Relaxed structures from a DFT study of a Ge vacancy near the interface of SiO2 on relaxed Si0.75Ge0.25(001)

They can include metastable forms and reference structures, such as a clean host or a free molecule. Learned potentials proposed many of the starting structures, and made any amorphous part.

A periodic cell (Ge23H4O72Si112, charge -2), relaxed in r2SCAN:
211
Lattice="10.9898 0 0 0 10.9898 0 0.0872 0.6446 30.3031" pbc="T T T"
H 2.751 8.297 0.045
O 10.642 5.209 0.108
O 10.953 0.327 0.326
O 5.334 9.079 0.428
O 3.533 10.9 0.408
Ge 6.631 1.172 0.569
Ge 1.754 7.276 0.584
Si 4.731 4.674 0.74
Si 6.615 6.237 0.771
Si 9.9 10.157 0.833
Si 0.993 1.491 0.862
Si 9.531 4.331 0.913
Si 2.772 0.352 1.842
Si 5.799 8.202 1.756
Si 2.916 5.662 1.926
Si 5.613 2.86 1.978
Si 0.148 8.459 1.975
Si 8.23 0.175 2.081
Si 10.86 2.938 2.205
Si 8.262 5.63 2.302
Si 4.185 1.536 3.323
Si 1.485 4.293 3.301
Si 4.244 7.077 3.274
Si 6.977 9.627 3.305
Si 1.582 9.781 3.293
Si 9.758 7.103 3.394
Si 9.557 1.526 3.505
Si 6.951 4.13 3.494
Ge 0.095 0.108 4.696
Si 2.831 2.918 4.69
Ge 5.534 5.62 4.728
Si 2.907 8.413 4.721
Ge 5.532 11.01 4.69
Ge 0.154 5.663 4.761
Si 8.376 8.417 4.757
Si 8.299 2.879 4.905
Ge 1.476 1.526 6.109
Si 4.141 4.254 6.133
Si 9.715 4.284 6.142
Ge 6.977 7.035 6.12
Ge 6.902 1.449 6.154
Ge 1.603 7.026 6.217
Si 4.234 9.647 6.22
Si 9.73 9.748 6.151
Si 0.069 2.91 7.479
Si 5.542 2.912 7.471
Si 8.321 5.624 7.485
Si 0.106 8.389 7.522
Si 2.859 11.1 7.491
Si 8.335 11.108 7.5
Si 3.01 5.633 7.684
Si 5.541 8.206 7.666
Si 4.146 1.578 8.832
Si 9.639 1.582 8.816
Si 1.438 4.274 8.806
Si 6.728 4.475 8.788
Si 9.632 7.061 8.834
Si 6.93 9.748 8.802
Si 1.553 9.684 8.872
Si 4.691 6.44 9.447
Si 8.208 3.039 10.104
Si 2.806 2.983 10.194
Ge 11.01 5.649 10.177
Si 2.999 8.238 10.233
Si 8.245 8.428 10.198
Ge 0.073 11.146 10.189
Ge 5.531 11.154 10.178
Si 4.125 4.594 11.315
Ge 6.611 7.037 11.317
Si 9.588 9.815 11.524
Ge 1.422 1.642 11.595
Ge 6.896 1.666 11.56
Si 9.563 4.318 11.553
Ge 1.397 7.071 11.593
Si 4.133 9.805 11.59
Si 5.46 3.186 12.778
Si 8.122 5.742 12.776
Si 2.745 5.627 12.941
Si 10.915 8.447 12.868
Si 5.492 8.452 12.938
Si 2.816 11.227 12.927
Si 8.282 11.217 12.913
Si 10.972 3.018 12.959
Si 1.337 9.818 14.118
Si 4.208 1.731 14.187
Si 9.534 7.031 14.185
Si 6.927 9.799 14.236
Si 9.613 1.637 14.284
Si 6.814 4.464 14.266
Si 4.037 7.089 14.26
Si 1.383 4.321 14.384
Si 2.613 8.454 15.539
Si 8.224 3.071 15.556
Si 8.285 8.434 15.607
Ge 11.021 11.188 15.602
Ge 5.637 11.277 15.558
Si 2.769 2.886 15.701
Ge 10.969 5.792 15.72
Ge 5.422 5.855 15.744
Ge 3.725 10.216 16.625
Si 1.973 0.868 16.795
Si 10.076 9.381 16.806
Si 0.83 7.739 16.925
Si 7.074 1.634 16.957
Si 4.157 4.278 17.036
Ge 9.686 4.2 17.096
Si 6.843 7.295 17.097
H 10.691 3.141 17.571
O 8.299 1.018 17.912
O 7.482 6.191 18.114
H 3.954 9.847 18.083
Si 5.425 2.666 18.215
O 3.253 5.085 18.206
O 6.265 8.439 18.159
O 9.679 9.8 18.371
O 1.811 0.707 18.474
O 1.054 7.605 18.589
O 4.313 1.53 18.652
Si 8.687 5.444 18.88
Si 8.791 10.97 19.041
O 0.834 5.117 19.319
Si 2.876 1.519 19.383
O 2.205 2.969 19.423
Si 2.33 4.545 19.417
O 9.713 6.588 19.447
Si 0.325 6.619 19.639
Si 6.423 9.088 19.626
O 6.01 3.173 19.651
O 7.443 10.334 19.682
O 9.681 0.714 20.208
O 8.033 4.744 20.207
O 4.975 9.605 20.181
Si 6.587 4.223 20.705
O 6.959 8.005 20.733
O 3.135 1.05 20.904
O 2.928 4.935 20.866
O 5.51 5.422 20.855
O 3.758 7.393 20.886
O 0.721 6.938 21.178
Si 4.08 5.9 21.409
Si 4.171 8.871 21.385
Si 10.256 11.315 21.671
O 0.852 0.514 21.938
O 2.854 9.662 21.863
O 9.972 9.739 21.867
O 6.76 3.45 22.111
Si 2.435 11.218 22.094
Si 6.726 8.037 22.337
O 5.25 8.679 22.608
Si 0.421 6.655 22.733
O 9.457 1.143 22.814
O 6.878 6.546 22.923
O 4.031 5.859 23.023
O 10.918 5.16 23.13
O 10.107 7.503 23.137
O 7.819 8.939 23.097
Si 9.427 8.943 23.15
O 2.985 0.627 23.564
Si 6.356 3.099 23.628
O 1.738 6.993 23.627
O 5.012 2.224 23.725
Si 9.074 1.843 24.216
Si 3.087 6.334 24.25
O 7.51 2.182 24.261
O 9.932 3.179 24.377
O 6.199 4.493 24.446
Si 10.044 4.772 24.444
Si 7.043 5.876 24.386
O 9.843 9.569 24.546
Si 3.946 1.401 24.615
O 8.596 5.485 24.553
O 2.771 5.048 25.16
O 3.881 7.41 25.16
O 3.046 2.469 25.417
O 9.364 0.922 25.504
O 6.485 6.945 25.478
O 4.664 11.438 25.727
O 10.839 5.175 25.784
Si 10.052 10.495 25.812
O 0.659 10.657 25.999
Si 3.174 3.877 26.186
Si 5.129 7.521 26.198
O 5.241 9.066 26.668
O 4.631 4.081 26.851
Si 4.503 10.469 27.039
O 9.411 9.822 27.136
O 2.916 10.242 27.255
O 2.197 3.873 27.444
Si 10.6 5.118 27.378
Si 1.442 10.847 27.404
O 4.885 6.606 27.508
O 9.106 5.633 27.729
O 1.383 1.416 27.755
O 10.748 3.594 27.957
Si 5.169 5.081 28.007
O 0.703 6.132 28.028
O 6.738 4.716 28.109
Si 1.209 2.923 28.276
O 5.063 11.07 28.449
O 0.645 10 28.522
Si 10.079 9.511 28.582
Si 7.977 5.417 28.868
O 10.128 7.959 28.961
Si 0.349 6.948 29.398
O 4.475 4.911 29.455
O 7.41 6.795 29.541
H 7.416 2.347 29.627
O 9.274 10.294 29.732
O 1.585 2.962 29.833
O 8.58 4.45 30.033
Si 5.095 11.185 30.106

A periodic cell (Ge23H4O72Si112, charge -1, net moment 1 μB), relaxed in r2SCAN:
211
Lattice="10.9898 0 0 0 10.9898 0 0.0872 0.6446 30.3031" pbc="T T T"
H 2.695 8.371 0.067
O 10.602 5.267 0.155
O 10.884 0.404 0.337
O 3.47 0.015 0.38
O 5.244 9.171 0.48
Ge 6.572 1.248 0.574
Ge 1.694 7.35 0.593
Si 4.65 4.75 0.742
Si 6.529 6.317 0.761
Si 9.829 10.231 0.828
Si 0.918 1.578 0.86
Si 9.462 4.401 0.926
Si 2.711 0.445 1.815
Si 5.732 8.287 1.785
Si 2.827 5.729 1.946
Si 5.562 2.952 1.971
Si 0.071 8.53 1.962
Si 8.165 0.252 2.095
Si 10.773 3.001 2.226
Si 8.166 5.703 2.29
Si 1.507 9.871 3.25
Si 4.115 1.651 3.296
Si 1.367 4.376 3.333
Si 4.184 7.129 3.276
Si 9.645 7.185 3.361
Si 6.895 9.744 3.351
Si 9.472 1.603 3.541
Si 6.89 4.201 3.511
Ge 0.028 0.179 4.687
Ge 5.487 0.24 4.716
Si 2.757 3 4.68
Ge 5.473 5.682 4.745
Si 2.829 8.501 4.651
Ge 10.937 5.722 4.766
Si 8.3 8.489 4.76
Si 8.225 2.973 4.962
Ge 1.394 1.622 6.088
Si 4.081 4.31 6.138
Ge 1.41 7.149 6.064
Ge 6.95 7.058 6.138
Si 4.127 9.831 6.086
Si 9.638 9.84 6.137
Ge 6.803 1.692 6.333
Si 9.52 4.393 6.3
Si 2.743 5.716 7.435
Si 5.515 8.469 7.421
Si 2.776 0.191 7.452
Si 8.275 0.209 7.513
Si 10.998 2.984 7.488
Si 0.026 8.472 7.484
Si 5.421 3.188 7.754
Si 8.077 5.676 7.775
Si 4.271 6.95 8.736
Si 4.105 1.573 8.812
Si 9.687 1.559 8.831
Si 1.432 4.303 8.813
Si 9.64 7.084 8.805
Si 1.494 9.744 8.809
Si 6.923 9.777 8.807
Si 5.828 5.285 9.574
Si 2.802 2.942 10.179
Si 8.387 2.906 10.233
Ge 11.007 5.653 10.167
Si 2.911 8.341 10.153
Si 8.283 8.424 10.168
Ge 0.095 11.123 10.203
Ge 5.538 11.174 10.163
Si 4.332 4.304 11.344
Ge 6.885 6.848 11.331
Ge 1.488 6.994 11.548
Si 4.217 9.735 11.542
Si 9.652 9.746 11.538
Ge 1.483 1.574 11.612
Ge 6.982 1.558 11.591
Si 9.7 4.248 11.604
Si 5.566 8.297 12.842
Si 5.575 3.001 12.88
Si 2.912 5.557 12.851
Si 8.292 5.634 12.866
Si 11.013 8.36 12.854
Si 2.901 11.13 12.914
Si 8.367 11.116 12.949
Si 0.095 2.937 13.003
Si 1.409 9.749 14.106
Si 4.301 1.571 14.233
Si 9.681 6.943 14.229
Si 4.128 7.004 14.234
Si 7.008 9.649 14.204
Si 9.69 1.566 14.306
Si 6.909 4.375 14.299
Si 1.541 4.241 14.357
Si 2.686 8.373 15.508
Si 8.308 2.989 15.587
Si 8.381 8.331 15.613
Ge 0.114 11.108 15.606
Ge 5.722 11.114 15.575
Si 2.881 2.786 15.701
Ge 0.121 5.688 15.738
Ge 5.503 5.78 15.737
Ge 3.792 10.105 16.643
Si 2.057 0.782 16.805
Si 10.156 9.306 16.816
Si 0.918 7.661 16.924
Si 7.144 1.531 16.952
Si 4.246 4.203 17.03
Ge 9.782 4.11 17.118
Si 6.919 7.213 17.101
H 10.77 3.038 17.598
O 8.383 0.928 17.887
O 7.542 6.082 18.093
H 3.994 9.707 18.095
Si 5.505 2.592 18.223
O 3.312 5.031 18.153
O 6.347 8.358 18.157
O 9.764 9.73 18.377
O 1.893 0.635 18.478
O 1.141 7.55 18.585
O 4.388 1.463 18.657
Si 8.755 5.375 18.886
Si 8.866 10.9 19.04
O 0.893 5.064 19.274
Si 2.945 1.473 19.383
O 2.273 2.922 19.363
Si 2.392 4.498 19.375
O 9.777 6.542 19.403
O 6.101 3.128 19.64
Si 0.388 6.561 19.621
Si 6.481 9.03 19.623
O 7.509 10.27 19.663
O 5.027 9.562 20.147
O 9.735 0.677 20.193
O 8.094 4.706 20.224
Si 6.631 4.199 20.704
O 7.003 7.963 20.747
O 2.988 4.897 20.817
O 5.552 5.401 20.814
O 3.19 1.048 20.916
O 3.796 7.37 20.865
O 0.761 6.86 21.164
Si 4.121 5.875 21.381
Si 4.207 8.851 21.359
Si 10.294 11.32 21.677
O 2.89 9.65 21.825
O 0.893 0.504 21.919
O 9.989 9.755 21.903
O 6.753 3.452 22.124
Si 2.473 11.202 22.09
Si 6.747 8.023 22.35
O 5.275 8.682 22.591
Si 0.429 6.612 22.721
O 9.507 1.2 22.787
O 6.855 6.534 22.945
O 4.043 5.829 22.993
O 10.914 5.13 23.146
O 10.113 7.475 23.075
O 7.841 8.921 23.112
Si 9.45 8.918 23.161
O 3.003 0.601 23.567
Si 6.351 3.096 23.642
O 1.745 6.966 23.605
O 5.001 2.234 23.747
Si 9.079 1.846 24.206
O 7.511 2.167 24.239
Si 3.099 6.313 24.22
Si 7.03 5.875 24.412
O 9.918 3.183 24.451
O 6.2 4.483 24.475
Si 10.033 4.777 24.467
Si 3.937 1.396 24.627
O 8.587 5.497 24.56
O 9.885 9.486 24.576
O 2.785 5.03 25.134
O 3.883 7.406 25.119
O 3.016 2.447 25.432
O 9.341 0.873 25.456
O 6.47 6.945 25.505
O 4.653 11.437 25.741
O 10.815 5.229 25.8
Si 10.045 10.469 25.81
O 0.644 10.671 26.024
Si 3.138 3.866 26.185
Si 5.097 7.525 26.194
O 5.184 9.066 26.688
O 4.578 4.057 26.89
O 9.381 9.83 27.141
Si 4.474 10.483 27.058
O 2.885 10.299 27.307
O 2.119 3.899 27.412
Si 10.542 5.175 27.387
Si 1.402 10.885 27.438
O 4.812 6.606 27.492
O 9.046 5.7 27.731
O 1.303 1.453 27.791
O 10.674 3.648 27.964
Si 5.105 5.095 28.016
O 6.679 4.754 28.13
O 0.64 6.183 28.058
Si 1.134 2.973 28.272
O 5.051 11.095 28.46
Si 10.027 9.556 28.599
O 0.598 10.033 28.553
Si 7.914 5.482 28.867
O 10.059 8.01 29.017
Si 0.289 7 29.424
O 4.406 4.955 29.468
O 7.331 6.858 29.538
H 7.377 2.418 29.644
O 9.211 10.368 29.726
O 1.503 3.051 29.834
O 8.525 4.526 30.038
Si 5.038 11.26 30.107

A periodic cell (Ge23H4O72Si112, charge -1, net moment 1 μB), relaxed in r2SCAN:
211
Lattice="10.9898 0 0 0 10.9898 0 0.0872 0.6446 30.3031" pbc="T T T"
O 10.629 5.237 0.138
H 2.741 8.316 0.059
O 10.947 0.346 0.33
O 5.317 9.091 0.441
O 3.529 10.918 0.417
Ge 6.624 1.176 0.572
Ge 1.741 7.29 0.58
Si 4.716 4.686 0.737
Si 6.601 6.238 0.773
Si 9.892 10.171 0.815
Si 0.983 1.514 0.865
Si 9.524 4.338 0.921
Si 2.761 0.371 1.841
Si 5.793 8.21 1.755
Si 2.898 5.674 1.924
Si 5.611 2.876 1.971
Si 0.13 8.47 1.965
Si 8.227 0.18 2.081
Si 10.848 2.945 2.222
Si 8.235 5.617 2.313
Si 4.176 1.573 3.313
Si 1.471 4.31 3.308
Si 4.24 7.076 3.271
Si 6.966 9.638 3.31
Si 1.565 9.793 3.283
Si 9.721 7.112 3.372
Si 9.549 1.524 3.519
Si 6.951 4.106 3.52
Ge 0.083 0.108 4.708
Si 2.828 2.942 4.698
Ge 5.536 5.618 4.723
Ge 0.097 5.669 4.735
Si 2.896 8.424 4.694
Ge 5.536 11.069 4.663
Si 8.357 8.415 4.764
Si 8.295 2.85 4.951
Ge 1.465 1.55 6.099
Si 4.164 4.266 6.142
Ge 6.974 7.011 6.134
Ge 1.523 7.061 6.145
Si 4.206 9.738 6.144
Ge 6.901 1.418 6.232
Si 9.696 4.292 6.168
Si 9.7 9.748 6.16
Si 0.075 2.912 7.489
Si 5.53 2.905 7.521
Si 8.329 5.635 7.544
Si 0.076 8.401 7.517
Si 5.581 8.384 7.536
Si 2.841 11.129 7.481
Si 2.893 5.656 7.556
Si 8.327 11.025 7.601
Si 9.687 1.527 8.831
Si 1.485 4.251 8.819
Si 1.475 9.759 8.847
Si 4.177 1.521 8.856
Si 6.916 4.278 8.882
Si 9.672 7.05 8.881
Si 4.301 7.002 8.965
Si 6.99 9.593 9.001
Si 2.833 2.922 10.198
Si 8.33 2.91 10.165
Ge 0.073 5.612 10.161
Si 2.851 8.399 10.211
Ge 0.074 11.147 10.218
Ge 5.578 11.116 10.221
Ge 5.778 5.722 10.498
Si 8.31 8.168 10.475
Si 9.56 4.372 11.534
Si 9.633 9.771 11.545
Ge 1.417 1.643 11.62
Ge 6.947 1.6 11.619
Si 4.154 4.303 11.554
Ge 1.429 7.031 11.591
Si 4.149 9.796 11.597
Si 8.026 6.014 12.421
Si 5.526 3.03 12.947
Si 10.975 8.431 12.889
Si 10.954 3.047 12.975
Si 2.776 5.603 12.969
Si 5.433 8.439 13.014
Si 2.835 11.217 12.96
Si 8.323 11.154 12.952
Si 6.869 4.587 14.142
Si 9.5 7.02 14.095
Si 1.366 9.81 14.144
Si 4.238 1.634 14.301
Si 9.616 1.639 14.294
Si 4.032 7.063 14.311
Si 6.932 9.756 14.261
Si 1.385 4.309 14.399
Si 8.224 3.131 15.501
Si 2.608 8.437 15.572
Si 8.301 8.391 15.595
Ge 11.034 11.19 15.605
Si 2.774 2.863 15.727
Ge 5.458 5.834 15.74
Ge 10.928 5.788 15.68
Ge 5.653 11.196 15.651
Ge 3.719 10.164 16.703
Si 1.977 0.848 16.829
Si 10.063 9.386 16.789
Si 7.089 1.666 16.938
Si 0.797 7.733 16.914
Si 4.171 4.271 17.035
Ge 9.686 4.193 17.085
Si 6.858 7.282 17.111
H 10.707 3.135 17.524
O 8.336 1.081 17.885
O 7.481 6.166 18.121
Si 5.426 2.657 18.22
O 3.267 5.117 18.173
O 6.294 8.436 18.165
H 3.897 9.78 18.162
O 9.66 9.823 18.342
O 1.813 0.71 18.503
O 4.33 1.499 18.64
O 1.028 7.592 18.57
Si 8.69 5.421 18.884
Si 8.797 11.011 19.016
O 0.851 5.109 19.296
Si 2.899 1.525 19.391
O 2.263 2.988 19.383
Si 2.358 4.565 19.394
O 9.714 6.561 19.452
Si 0.327 6.602 19.636
Si 6.445 9.115 19.625
O 7.434 10.388 19.635
O 5.995 3.168 19.657
O 9.694 0.735 20.186
O 8.04 4.706 20.201
O 4.994 9.622 20.177
Si 6.584 4.219 20.706
O 7.003 8.059 20.746
O 2.953 4.96 20.84
O 5.532 5.441 20.84
O 3.148 1.082 20.918
O 3.784 7.415 20.89
O 0.738 6.924 21.167
Si 4.102 5.918 21.402
Si 4.192 8.894 21.388
Si 10.259 11.329 21.655
O 9.964 9.754 21.843
O 0.856 0.521 21.922
O 2.87 9.684 21.855
O 6.74 3.454 22.115
Si 2.44 11.234 22.096
Si 6.75 8.071 22.35
O 5.273 8.713 22.61
Si 0.434 6.656 22.727
O 9.458 1.16 22.794
O 6.881 6.572 22.922
O 4.043 5.86 23.015
O 10.93 5.165 23.134
O 10.12 7.511 23.11
O 7.843 8.956 23.133
Si 9.454 8.957 23.142
O 2.978 0.641 23.57
Si 6.349 3.111 23.637
O 1.751 6.998 23.618
O 4.998 2.251 23.751
Si 9.067 1.85 24.2
Si 3.098 6.335 24.243
O 7.503 2.184 24.252
O 9.922 3.188 24.372
O 6.211 4.511 24.449
Si 10.046 4.779 24.442
Si 7.053 5.895 24.383
O 8.607 5.508 24.547
O 9.927 9.582 24.522
Si 3.934 1.411 24.627
O 2.777 5.048 25.153
O 3.892 7.408 25.157
O 3.027 2.466 25.442
O 9.353 0.919 25.482
O 6.497 6.958 25.483
O 4.654 11.441 25.733
O 10.838 5.173 25.79
Si 10.073 10.511 25.797
O 0.671 10.713 26.018
Si 3.167 3.883 26.189
Si 5.136 7.526 26.198
O 5.24 9.07 26.677
O 4.626 4.081 26.857
Si 4.501 10.471 27.043
O 9.424 9.822 27.114
O 2.917 10.242 27.279
Si 10.593 5.115 27.379
Si 1.45 10.866 27.425
O 2.191 3.896 27.451
O 4.893 6.609 27.51
O 9.098 5.631 27.736
O 1.416 1.427 27.813
O 10.745 3.593 27.965
Si 5.163 5.084 28.007
O 0.688 6.132 28.044
O 6.728 4.708 28.131
Si 1.214 2.943 28.29
O 0.641 10.007 28.529
O 5.064 11.077 28.456
Si 10.075 9.523 28.567
Si 7.973 5.412 28.873
O 10.114 7.973 28.967
Si 0.329 6.958 29.401
O 4.463 4.921 29.458
H 7.421 2.354 29.64
O 7.41 6.79 29.557
O 9.267 10.314 29.715
O 1.573 3.009 29.855
O 8.582 4.449 30.042
Si 5.086 11.194 30.105

A periodic cell (Ge23H4O72Si112, charge -1, net moment 1 μB), relaxed in r2SCAN:
211
Lattice="10.9898 0 0 0 10.9898 0 0.0872 0.6446 30.3031" pbc="T T T"
O 10.639 5.225 0.13
H 2.739 8.316 0.065
O 10.943 0.334 0.336
O 5.32 9.09 0.438
O 3.531 10.916 0.417
Ge 6.624 1.175 0.57
Ge 1.741 7.287 0.582
Si 4.719 4.678 0.736
Si 6.602 6.24 0.766
Si 9.888 10.162 0.826
Si 0.983 1.503 0.858
Si 9.524 4.339 0.915
Si 2.763 0.367 1.841
Si 5.79 8.207 1.753
Si 2.904 5.672 1.922
Si 5.606 2.866 1.976
Si 0.133 8.465 1.975
Si 8.221 0.179 2.083
Si 10.853 2.945 2.209
Si 8.247 5.635 2.302
Si 4.177 1.55 3.328
Si 1.482 4.301 3.3
Si 4.234 7.081 3.271
Si 6.967 9.63 3.308
Si 1.569 9.792 3.285
Si 9.736 7.109 3.392
Si 9.548 1.532 3.505
Si 6.941 4.136 3.494
Ge 0.086 0.116 4.693
Si 2.833 2.937 4.702
Ge 5.524 5.627 4.726
Ge 0.136 5.666 4.746
Si 2.897 8.423 4.705
Ge 5.526 11.022 4.686
Si 8.355 8.415 4.769
Si 8.29 2.889 4.904
Ge 1.467 1.542 6.098
Si 9.707 4.29 6.138
Ge 6.95 7.026 6.142
Si 9.713 9.756 6.141
Ge 6.896 1.463 6.157
Si 4.147 4.28 6.154
Ge 1.57 7.048 6.183
Si 4.209 9.669 6.203
Si 0.064 2.913 7.475
Si 5.522 2.904 7.494
Si 8.342 5.651 7.497
Si 0.092 8.401 7.507
Si 2.846 11.119 7.482
Si 8.329 11.112 7.498
Si 2.941 5.65 7.656
Si 5.534 8.262 7.658
Si 9.691 1.529 8.815
Si 4.137 1.565 8.847
Si 6.98 4.238 8.774
Si 1.425 4.269 8.818
Si 9.652 7.074 8.846
Si 1.518 9.719 8.848
Si 6.941 9.761 8.822
Si 4.421 6.724 9.334
Si 8.33 2.918 10.172
Si 2.795 2.968 10.194
Ge 11.009 5.644 10.186
Si 8.27 8.438 10.203
Ge 0.091 11.129 10.208
Ge 5.537 11.157 10.191
Si 2.889 8.342 10.263
Si 4.119 4.571 11.277
Ge 6.644 7.018 11.254
Si 9.602 9.813 11.539
Ge 1.429 1.63 11.608
Ge 6.904 1.639 11.592
Si 9.598 4.306 11.582
Ge 1.379 7.062 11.614
Si 4.146 9.816 11.607
Si 5.469 3.188 12.769
Si 8.127 5.729 12.767
Si 2.764 5.622 12.924
Si 5.503 8.417 12.908
Si 10.912 8.439 12.888
Si 2.825 11.223 12.943
Si 8.293 11.198 12.936
Si 10.996 3.006 12.983
Si 1.342 9.811 14.127
Si 4.221 1.726 14.187
Si 9.536 7.013 14.191
Si 6.934 9.767 14.229
Si 9.621 1.63 14.299
Si 6.819 4.462 14.263
Si 4.051 7.077 14.253
Si 1.407 4.315 14.388
Si 2.625 8.444 15.534
Ge 5.647 11.26 15.546
Si 8.228 3.069 15.557
Si 8.291 8.414 15.611
Ge 11.029 11.181 15.611
Si 2.789 2.878 15.704
Ge 5.43 5.847 15.744
Ge 10.979 5.777 15.723
Ge 3.736 10.208 16.619
Si 1.985 0.861 16.796
Si 10.082 9.372 16.808
Si 0.839 7.729 16.924
Si 7.081 1.62 16.953
Si 4.172 4.27 17.042
Ge 9.693 4.189 17.104
Si 6.848 7.283 17.104
H 10.694 3.118 17.56
O 8.312 0.998 17.89
O 7.487 6.169 18.105
H 3.977 9.839 18.074
Si 5.438 2.653 18.223
O 3.26 5.085 18.194
O 6.272 8.426 18.159
O 9.682 9.787 18.368
O 1.824 0.698 18.468
O 4.321 1.521 18.65
O 1.062 7.598 18.582
Si 8.692 5.437 18.887
Si 8.796 10.961 19.038
O 0.84 5.113 19.302
Si 2.883 1.516 19.384
O 2.214 2.966 19.398
Si 2.337 4.542 19.409
O 9.72 6.585 19.434
O 6.033 3.162 19.65
Si 0.332 6.612 19.636
Si 6.424 9.082 19.628
O 7.441 10.332 19.669
O 9.683 0.712 20.197
O 8.04 4.74 20.213
O 4.973 9.599 20.171
Si 6.592 4.219 20.711
O 6.963 8.005 20.736
O 5.512 5.416 20.843
O 3.136 1.054 20.905
O 2.934 4.929 20.855
O 3.761 7.39 20.882
O 0.729 6.927 21.173
Si 4.084 5.896 21.405
Si 4.17 8.868 21.381
Si 10.253 11.316 21.667
O 0.85 0.512 21.93
O 2.853 9.662 21.853
O 9.964 9.74 21.86
O 6.756 3.45 22.118
Si 2.433 11.216 22.093
Si 6.726 8.039 22.342
O 5.25 8.684 22.603
Si 0.423 6.651 22.731
O 9.453 1.148 22.804
O 6.868 6.546 22.926
O 4.031 5.852 23.017
O 10.921 5.158 23.131
O 10.105 7.499 23.119
O 7.82 8.938 23.103
Si 9.429 8.941 23.145
O 2.981 0.625 23.562
Si 6.352 3.098 23.636
O 1.74 6.992 23.623
O 5.006 2.227 23.734
Si 9.071 1.842 24.211
Si 3.088 6.33 24.245
O 7.507 2.18 24.263
O 9.93 3.178 24.377
Si 10.041 4.77 24.442
Si 7.041 5.876 24.388
O 6.197 4.493 24.453
O 8.595 5.487 24.549
O 9.862 9.56 24.54
Si 3.939 1.398 24.616
O 2.769 5.044 25.156
O 3.883 7.404 25.157
O 3.036 2.461 25.425
O 9.362 0.915 25.494
O 6.487 6.944 25.485
O 4.654 11.432 25.728
O 10.832 5.176 25.786
Si 10.054 10.492 25.805
O 0.659 10.659 26.007
Si 3.165 3.873 26.184
Si 5.127 7.519 26.198
O 5.232 9.062 26.677
O 4.619 4.073 26.858
Si 4.496 10.467 27.041
O 9.406 9.82 27.131
O 2.911 10.245 27.276
O 2.182 3.876 27.44
Si 10.589 5.12 27.376
Si 1.435 10.849 27.413
O 4.882 6.603 27.51
O 9.095 5.638 27.732
O 1.371 1.416 27.774
O 10.735 3.598 27.965
Si 5.158 5.079 28.006
O 0.689 6.135 28.036
O 6.726 4.709 28.124
Si 1.197 2.929 28.274
O 0.635 9.999 28.531
O 5.061 11.073 28.452
Si 10.068 9.516 28.577
Si 7.968 5.418 28.867
O 10.111 7.965 28.975
Si 0.333 6.955 29.398
O 4.462 4.913 29.458
O 7.4 6.796 29.545
H 7.423 2.357 29.641
O 9.262 10.302 29.729
O 1.573 2.978 29.836
O 8.576 4.457 30.038
Si 5.087 11.192 30.102
